Relaxed structures: amorphous Al72Sr17Zn11 oxide

A learned potential made each cell by melting and quenching, and DFT then relaxed it at 0 K.

A cell of the glass, with its volume free (Al30O57Sr7Zn5), relaxed in r2SCAN+rVV10:
99
Lattice="10.8696 0 0 0 10.8696 0 0 0 10.8696" pbc="T T T"
O 0.958 4.652 0.002
O 6.98 2.716 0.407
Al 9.149 9.811 0.393
Sr 4.44 2.693 0.602
Sr 9.972 6.381 0.554
Sr 5.939 8.768 0.608
Sr 1.497 10.521 0.727
O 1.69 8.047 0.836
O 8.181 4.817 0.98
O 7.756 10.838 1.035
Al 1.153 4.181 1.641
Zn 5.14 5.438 1.751
O 10.235 9.75 1.773
O 2.366 2.949 1.897
Al 7.491 3.606 2.065
Al 2.121 7.275 2.338
O 1.191 5.792 2.447
O 6.36 6.887 2.413
O 5.718 3.747 2.487
O 3.763 6.659 2.507
O 10.657 3.686 2.633
O 9.137 7.421 2.582
Al 7.539 0.54 2.741
O 8.403 2.092 2.692
O 5.015 9.138 2.778
O 3.005 0.297 2.888
Al 7.839 6.517 3.245
Al 9.507 9.014 3.221
Al 2.281 1.901 3.282
O 5.934 0.864 3.378
Al 10.026 2.298 3.443
Al 5.02 7.524 3.384
O 0.594 1.221 3.518
O 7.908 4.743 3.56
Al 4.586 10.607 3.568
O 1.745 8.356 3.692
O 8.283 10.202 3.729
Zn 0.335 5.145 3.999
Zn 1.462 10.347 3.958
O 3.21 2.414 4.63
Sr 5.532 3.138 4.793
O 10.27 8.665 4.782
O 7.75 7.394 4.887
O 9.372 2.805 5.027
O 5.234 6.829 4.995
Al 8.613 4.438 5.131
O 9.81 5.707 5.206
O 4.624 10.061 5.238
O 1.086 4.141 5.414
Al 1.196 8.271 5.417
Al 9.42 7.364 5.792
Sr 7.036 10.197 5.847
Al 2.551 3.396 5.917
O 1.782 9.94 5.864
O 7.176 4.823 6.149
Al 6.678 6.576 6.126
O 3.772 4.635 6.156
Al 4.033 6.342 6.248
O 2.903 7.7 6.172
Al 3.468 9.451 6.384
O 7.279 1.88 6.547
O 0.186 7.457 6.636
Al 9.033 2.243 6.668
Zn 0.181 4.741 6.962
O 8.27 6.814 7.201
O 9.758 0.83 7.329
O 2.161 2.372 7.291
O 9.314 3.911 7.346
O 5.373 6.523 7.461
Al 7.96 5.015 7.877
O 8.238 9.287 7.944
O 3.949 10.068 7.901
Sr 1.155 0.122 7.972
Al 6.576 2.151 8.14
O 1.263 5.626 8.246
O 4.914 1.815 8.299
Al 0.66 7.308 8.299
Al 3.288 2.352 8.593
Al 8.915 10.777 8.58
O 7.002 3.745 8.75
Al 8.46 7.702 8.925
O 1.618 8.627 8.895
O 7.591 0.996 9.097
Zn 4.812 5.645 9.108
O 10.12 7.294 9.233
O 3.371 3.872 9.428
O 7.812 5.956 9.417
Al 4.149 10.739 9.495
O 2.779 1.04 9.737
Al 2.119 5.061 9.663
O 3.194 6.458 9.918
O 10.016 10.626 9.955
Al 2.632 8.072 10.209
Al 7.174 4.528 10.428
O 3.756 9.34 10.536
O 5.4 0.415 10.645
O 8.198 8.498 10.577
Al 6.992 1.07 10.744
O 5.515 5.056 10.773

A cell of the glass, with its volume free (Al30O56Sr7Zn4), relaxed in r2SCAN+rVV10:
97
Lattice="10.5226 0 0 0 10.5226 0 0 0 10.5226" pbc="T T T"
O 5.796 2.13 0.008
O 4.552 7.628 0.132
O 9.322 3.923 0.351
O 7.407 7.825 0.47
O 1.508 3.195 0.65
O 9.37 1.502 0.88
O 2.407 6.143 0.869
Sr 1.169 9.412 0.878
Al 2.756 4.464 1.051
Al 9.008 7.631 1.06
O 7.032 0.071 1.202
Al 0.229 2.385 1.584
O 4.466 4.156 1.642
Al 3.521 7.319 1.595
O 4.286 9.995 1.576
O 9.518 9.185 1.704
Al 8.694 0.154 1.781
Al 8.842 4.371 1.955
Sr 3.487 1.713 2.106
O 9.133 6.168 2.132
O 1.09 1.019 2.25
Al 5.842 10.049 2.378
O 2.328 8.145 2.67
O 4.729 6.77 2.827
O 10.273 3.572 2.859
O 7.495 3.698 2.888
O 2.439 4.291 2.912
Al 4.072 5.106 3.198
O 6.624 8.766 3.261
O 8.405 0.425 3.502
O 5.571 0.654 3.794
Al 9.296 6.614 3.84
Zn 7.259 1.912 3.875
Al 0.997 4.368 3.926
Al 5.536 7.761 4.287
O 9.332 8.299 4.263
O 3.02 1.241 4.448
O 5.128 4.397 4.382
Al 6.885 4.426 4.404
Al 2.513 7.806 4.396
O 0.197 5.829 4.477
O 7.808 5.948 4.497
Al 7.907 9.417 4.508
Sr 0.258 0.937 4.583
O 3.061 6.098 4.697
O 4.063 8.821 4.765
Al 4.262 0.094 4.925
O 1.295 3.316 5.314
O 7.349 3.053 5.488
O 5.566 6.539 5.605
O 1.293 8.521 5.603
Al 2.77 2.415 5.727
O 6.822 8.493 5.67
Al 4.258 5.318 5.834
O 8.889 10.135 5.884
Al 9.917 8.683 5.982
Al 7.378 6.733 6.129
O 3.921 3.518 6.437
O 9.617 2.179 6.512
Zn 0.197 6.04 6.453
O 4.303 0.437 6.665
O 9.04 7.288 6.675
Al 8.545 3.668 6.84
O 1.798 1.426 6.894
O 7.423 5.119 6.898
Al 0.578 2.979 7.194
O 10.08 4.469 7.246
Sr 6.059 1.938 7.433
O 3.868 5.901 7.457
Sr 4.847 8.138 7.453
Al 1.455 8.455 7.503
Zn 9.505 0.606 7.595
O 10.511 9.415 7.654
O 1.253 6.811 7.797
Al 2.94 0.446 7.861
O 1.934 3.744 8.14
Al 3.653 4.332 8.155
O 2.788 9.265 8.253
O 5.384 3.921 8.544
O 7.977 3.42 8.573
Al 6.836 4.952 8.592
O 6.591 6.826 8.59
Sr 8.38 8.571 8.779
O 0.146 2.229 8.99
O 8.174 0.897 9.147
O 5.817 10.106 9.069
O 2.88 1.155 9.466
Al 1.897 2.609 9.524
Sr 0.483 5.547 9.611
Al 9.037 2.496 9.773
O 3.461 3.946 9.961
Al 6.677 0.71 10.124
O 10.096 7.602 10.237
Zn 4.469 9.564 10.255
Al 6.145 6.872 10.354
Al 5.24 3.782 10.486
O 6.435 5.128 10.458

A cell of the glass, with its volume free (Al30O57Sr7Zn5), relaxed in r2SCAN+rVV10:
99
Lattice="10.7872 0 0 0 10.7872 0 0 0 10.7872" pbc="T T T"
O 0.784 10.413 0.128
Al 0.837 1.466 0.323
Al 9.034 0.087 0.49
Al 5.941 1.254 0.546
O 7.502 7.334 0.636
O 9.934 1.589 0.749
O 0.949 7.568 0.853
Al 2.28 6.41 1.018
O 7.46 0.554 1.09
Al 3.13 0.132 1.189
O 9.402 5.412 1.233
O 4.845 0.178 1.361
O 5.767 2.78 1.388
O 2.184 1.616 1.474
Al 0.724 9.163 1.536
O 9.602 9.5 1.504
Zn 5.267 5.575 1.815
O 3.761 7.057 1.842
Sr 8.251 3.077 1.863
O 1.893 4.929 1.928
Al 8.132 6.359 1.904
Sr 6.359 9.212 1.861
Zn 0.081 4.721 2.126
O 2.416 9.554 2.127
O 7.04 5.441 2.869
Al 3.448 8.328 2.979
Al 5.359 2.748 3.074
O 4.458 4.288 3.19
O 8.316 7.621 3.196
Al 9.339 9.048 3.197
O 0.254 8.763 3.351
O 10.315 3.36 3.463
Sr 2.202 3.165 3.735
O 4.597 9.41 3.696
O 4.221 1.635 3.774
O 6.834 2.696 4.003
O 8.682 10.245 4.231
O 5.483 6.824 4.324
Al 7.268 6.728 4.418
O 2.607 7.681 4.404
Al 4.729 0.163 4.516
Al 4.825 5.262 4.567
Al 1.324 8.941 4.698
Zn 9.607 4.479 4.867
Sr 10.161 1.284 5.012
O 1.5 10.606 5.075
O 6.256 10.544 5.349
O 8.22 5.637 5.436
O 0.533 5.292 5.519
O 3.391 5.312 5.613
Al 6.899 3.122 5.685
Al 1.938 6.399 5.691
Al 7.872 9.726 5.75
O 7.309 8.039 5.757
O 5.74 4.501 5.907
O 8.641 2.99 6.08
O 1.037 7.963 6.114
Sr 4.815 8.318 6.108
O 4.005 0.261 6.168
Al 2.31 0.635 6.406
O 1.51 2.224 6.358
O 9.553 9.465 6.598
O 6.132 2.077 6.925
Al 5.83 0.351 7.008
Al 4.461 4.946 7.122
Zn 7.994 6.627 7.1
Al 0.266 5.29 7.301
Al 10.598 8.235 7.265
O 7.608 10.588 7.391
O 1.847 6.008 7.566
O 9.963 6.643 7.742
Al 9.025 2.926 7.821
O 4.455 6.547 7.837
O 10.59 3.761 7.95
O 1.684 0.341 8.018
O 9.917 1.337 7.968
Al 0.851 2.089 8.076
O 5.26 9.845 8.1
Al 9.318 10.451 8.138
O 4.559 3.774 8.362
Al 6.044 2.833 8.566
O 7.671 3.452 8.724
Al 2.941 6.733 8.745
O 0.066 9.148 8.725
O 7.329 7.268 8.764
O 2.783 8.497 8.852
Zn 6.979 9.25 8.964
Al 1.62 9.908 9.326
Al 4.241 9.39 9.45
O 5.644 1.569 9.671
O 1.362 2.388 9.731
O 8.634 10.065 9.742
O 2.658 5.872 10.2
Al 6.282 6.893 10.175
Sr 9.674 7.376 10.217
O 3.158 10.494 10.239
O 5.44 8.487 10.341
Sr 3.523 3.582 10.562
O 5.523 5.452 10.744

A cell of the glass, with its volume free (Al30O57Sr7Zn5), relaxed in r2SCAN+rVV10:
99
Lattice="10.6747 0 0 0 10.6747 0 0 0 10.6747" pbc="T T T"
Sr 8.885 4.525 0.203
O 7.544 8.719 0.161
O 6.535 5.592 0.268
Al 0.27 6.945 0.372
O 0.953 8.534 0.448
O 1.026 0.515 0.494
O 8.314 0.928 0.451
O 3.655 4.552 0.592
O 3.603 9.957 0.699
Al 5.595 4.224 0.881
Sr 5.228 7.962 0.871
Sr 1.623 2.663 1.078
O 1.232 5.813 1.308
O 9.425 6.889 1.362
Al 8.397 8.28 1.624
O 9.96 2.957 1.656
O 7.257 3.221 1.737
Al 8.475 1.942 1.799
Al 2.867 5.503 1.839
Zn 0.491 9.969 1.845
O 3.814 1.847 1.907
Al 3.978 0.113 2.185
O 9.173 9.664 2.316
O 5.619 10.213 2.328
O 3.951 6.727 2.428
O 5.262 4.041 2.746
O 7.066 7.849 2.823
O 2.591 4.303 3.125
Al 3.839 3.075 3.168
O 1.076 1.692 3.385
Al 10.388 2.71 3.388
Al 6.831 3.618 3.471
O 3.014 10.326 3.549
O 8.825 1.829 3.565
Al 6.254 9.344 3.644
Sr 0.417 6.38 3.669
O 0.511 9.19 3.683
Al 7.62 6.787 4.113
Al 4.038 7.049 4.126
Al 9.46 9.568 4.082
O 7.649 5.041 4.158
O 10.532 4.139 4.329
Al 2.076 9.148 4.403
O 7.552 10.16 4.444
O 2.407 7.449 4.564
O 9.119 7.764 4.556
O 5.001 8.498 4.56
Zn 2.148 1.159 4.826
O 3.867 2.309 4.795
O 6.676 2.323 4.773
Al 8.135 1.076 5.054
O 4.668 5.837 5.221
O 9.659 0.052 5.472
O 7.058 7.131 5.742
Al 5.269 1.922 5.806
Al 0.064 3.937 6.036
O 2.368 9.88 6.014
Sr 3.044 4.373 6.171
Zn 4.275 9.312 6.242
Zn 7.975 5.014 6.304
Al 8.7 7.888 6.315
O 5.403 0.245 6.43
O 1.239 2.65 6.465
O 9.122 3.486 6.524
Al 5.582 6.55 6.504
O 0.772 5.398 6.65
O 7.996 1.165 7.001
O 10.384 8.583 7.027
O 7.873 9.197 7.132
O 5.134 2.912 7.22
O 9.078 6.421 7.189
Al 9.598 10.242 7.27
O 4.663 7.733 7.44
Al 6.804 10.545 7.448
Al 1.506 9.405 7.538
O 6.38 5.37 7.567
O 0.563 0.296 7.736
Al 0.181 6.709 7.724
Al 8.764 2.534 7.944
O 1.779 7.602 7.857
Al 1.093 1.979 8.097
Al 6.077 3.809 8.392
O 3.522 5.312 8.387
Al 3.336 7.067 8.487
O 2.644 9.892 8.822
O 10.242 2.427 8.909
O 7.69 3.439 8.919
O 9.09 10.302 9.013
O 6.328 10.585 9.115
O 2.412 2.699 9.152
Sr 7.717 6.947 9.171
O 10.365 6.397 9.467
Sr 4.213 0.904 9.624
Al 3.513 4.058 9.571
O 5.175 3.373 9.87
Zn 10.216 0.71 10.109
O 3.376 7.567 10.13
Al 7.729 10.317 10.129
Al 2.457 9.086 10.389

A cell of the glass, with its volume free (Al30O56Sr7Zn4), relaxed in r2SCAN+rVV10:
97
Lattice="10.4805 0 0 0 10.4805 0 0 0 10.4805" pbc="T T T"
O 5.771 5.806 0.059
O 10.235 6.799 0.122
Sr 2.699 2.659 0.244
Al 7.332 1.515 0.345
O 10.269 3.73 0.283
O 4.101 9.873 0.425
O 3.667 7.384 0.527
O 6.504 3.074 0.577
Al 0.538 5.259 0.552
O 6.644 8.165 1.02
Al 5.828 9.718 1.038
O 0.02 10.017 1.145
O 3.418 4.723 1.336
O 8.749 1.777 1.356
Al 6.426 6.489 1.524
Zn 8.629 3.729 1.643
O 6.634 0.421 2.069
O 7.751 5.521 2.11
Zn 3.167 10.245 2.08
Al 9.944 0.835 2.194
Al 3.989 7.571 2.229
O 0.911 5.172 2.326
O 3.328 1.7 2.39
Sr 0.329 7.902 2.513
Sr 5.375 2.975 2.779
Al 2.705 5.345 2.791
O 5.184 6.41 2.818
O 0.504 2.061 2.867
O 4.595 9.084 2.876
O 2.545 7.069 2.967
O 1.723 10.185 3.417
Al 1.993 1.467 3.515
O 9.136 0.088 3.656
Al 7.335 0.191 3.706
O 9.015 3.927 3.663
Al 10.464 4.909 3.823
Al 7.908 5.427 3.932
O 3.601 4.747 4.247
O 9.503 6.348 4.172
O 6.403 4.423 4.445
O 6.552 1.511 4.549
Al 5.263 5.914 4.639
Al 4.908 9.06 4.618
O 6.957 6.747 4.724
O 6.662 9.348 4.74
Zn 0.274 9.739 4.708
O 0.78 7.913 4.988
O 2.131 2.175 5.082
O 1.01 4.6 5.175
Sr 9.783 2.273 5.302
Al 2.605 3.828 5.427
O 4.142 10.388 5.44
O 4.502 7.516 5.471
Al 5.382 1.097 5.788
Al 7.328 8.049 5.826
Al 10.044 7.003 5.902
O 4.76 2.751 6.116
Al 6.233 3.863 6.16
O 8.974 8.504 6.212
O 5.29 5.346 6.528
O 0.616 10.24 6.534
O 7.911 3.341 6.578
Sr 2.426 8.416 6.562
O 8.946 5.914 6.72
O 8.681 0.841 6.892
O 2.722 3.816 7.208
Al 5.051 6.941 7.236
Al 9.518 9.869 7.233
Sr 2.272 1.17 7.282
O 6.104 0.745 7.363
O 6.517 7.847 7.374
O 0.769 6.825 7.566
Al 7.49 1.86 7.701
Al 8.709 4.543 7.682
Zn 1.241 4.902 7.77
Al 4.338 3.293 7.935
O 10.225 3.606 8.018
O 6.145 3.229 8.149
O 3.938 9.633 8.285
O 3.876 7.048 8.549
Al 5.066 0.393 8.773
O 3.96 1.775 8.827
O 9.641 9.278 8.882
O 7.841 4.954 9.132
O 8.305 1.951 9.299
Al 0.917 7.172 9.296
O 4.316 4.292 9.37
Sr 7.937 7.422 9.355
O 0.723 1.253 9.47
Al 9.963 2.552 9.463
O 1.682 8.758 9.594
Al 6.261 4.259 9.705
Al 3.52 8.591 9.663
O 1.832 5.616 9.805
Al 0.362 10.027 9.925
O 6.341 0.219 10.035
Al 3.854 5.739 10.255

A cell of the glass, with its volume free (Al30O57Sr7Zn5), relaxed in r2SCAN+rVV10:
99
Lattice="10.6508 0 0 0 10.6508 0 0 0 10.6508" pbc="T T T"
Al 4.702 7.744 0.194
O 10.001 10.272 0.193
Al 5.486 5.036 0.324
O 7.479 9.435 0.26
Al 6.09 0.092 0.415
O 1.462 6.075 0.605
O 6.807 3.925 0.764
O 2.306 3.36 1.025
O 9.671 7.328 0.963
O 4.94 9.4 0.968
O 5.891 6.7 1.085
Al 9.071 9.036 1.054
Al 7.322 2.353 1.287
Al 2.804 5.064 1.369
Sr 0.162 1.799 1.742
O 6.054 1.188 1.86
Al 0.348 6.376 1.928
O 4.488 4.675 1.972
Sr 7.969 5.806 1.973
O 8.627 2.233 2.38
O 10.106 4.971 2.509
O 3.714 7.699 2.575
Al 4.412 9.349 2.631
O 3.27 0.07 2.653
O 8.928 9.318 2.749
Sr 4.255 2.448 2.863
O 2.096 5.578 2.97
Zn 5.08 6.279 3.003
O 0.733 7.711 3.063
O 0.581 10.588 3.429
Al 10.398 9.074 3.641
Sr 7.536 0.41 3.743
Al 2.396 7.401 3.728
O 5.608 9.349 3.841
O 0.436 2.704 4.01
Al 9.937 4.086 4.034
Al 2.192 10.423 4
O 8.042 6.764 4.169
Al 1.957 4.941 4.603
O 8.262 4.036 4.685
O 2.475 8.884 4.707
O 5.588 5.883 4.839
O 2.861 3.447 5.023
O 5.685 2.687 5.101
O 0.33 5.018 5.194
O 2.806 6.372 5.214
Al 7.369 5.552 5.343
O 9.983 8.76 5.34
O 2.502 0.849 5.376
Al 1.442 2.307 5.369
Al 8.464 7.855 5.465
Al 5.747 9.095 5.538
O 7.483 9.274 5.781
Al 7.284 2.962 5.917
O 8.161 1.389 5.959
Al 4.335 3.189 6.089
Al 4.33 6.279 6.141
O 5.233 10.584 6.294
Zn 9.274 10.471 6.528
O 4.958 7.904 6.557
Al 3.605 0.355 6.732
O 8.115 6.637 6.688
O 7.11 4.482 6.819
O 0.791 2.544 6.929
Sr 1.226 8.406 6.892
O 4.351 4.678 6.951
Zn 6.84 0.489 7.222
O 3.934 1.978 7.36
Sr 0.095 4.761 7.574
O 0.211 10.495 7.561
O 3.125 9.727 7.814
O 6.584 2.272 8.003
O 3.386 6.674 7.991
Al 0.484 1.432 8.231
Al 7.458 5.697 8.219
Al 4.111 8.291 8.207
O 7.99 10.078 8.452
Al 4.118 5.055 8.693
O 0.651 6.92 8.726
Al 5.043 2.059 8.801
O 9.618 1.82 9.035
O 2.19 4.654 8.981
O 8.805 4.778 9.025
Zn 8.032 3.034 9.102
O 5.89 5.38 9.146
O 7.984 7.182 9.196
O 5.516 8.358 9.265
Al 7.226 8.686 9.293
O 1.714 1.7 9.487
O 4.284 3.389 9.649
Al 2.158 6.51 9.622
Al 8.849 0.393 9.743
Zn 9.73 6.676 9.739
O 4.96 0.654 9.806
Al 2.491 3.197 9.933
O 3.099 8.101 10
Sr 2.734 10.364 10.444
O 7.53 1.342 10.485
O 3.83 5.809 10.513
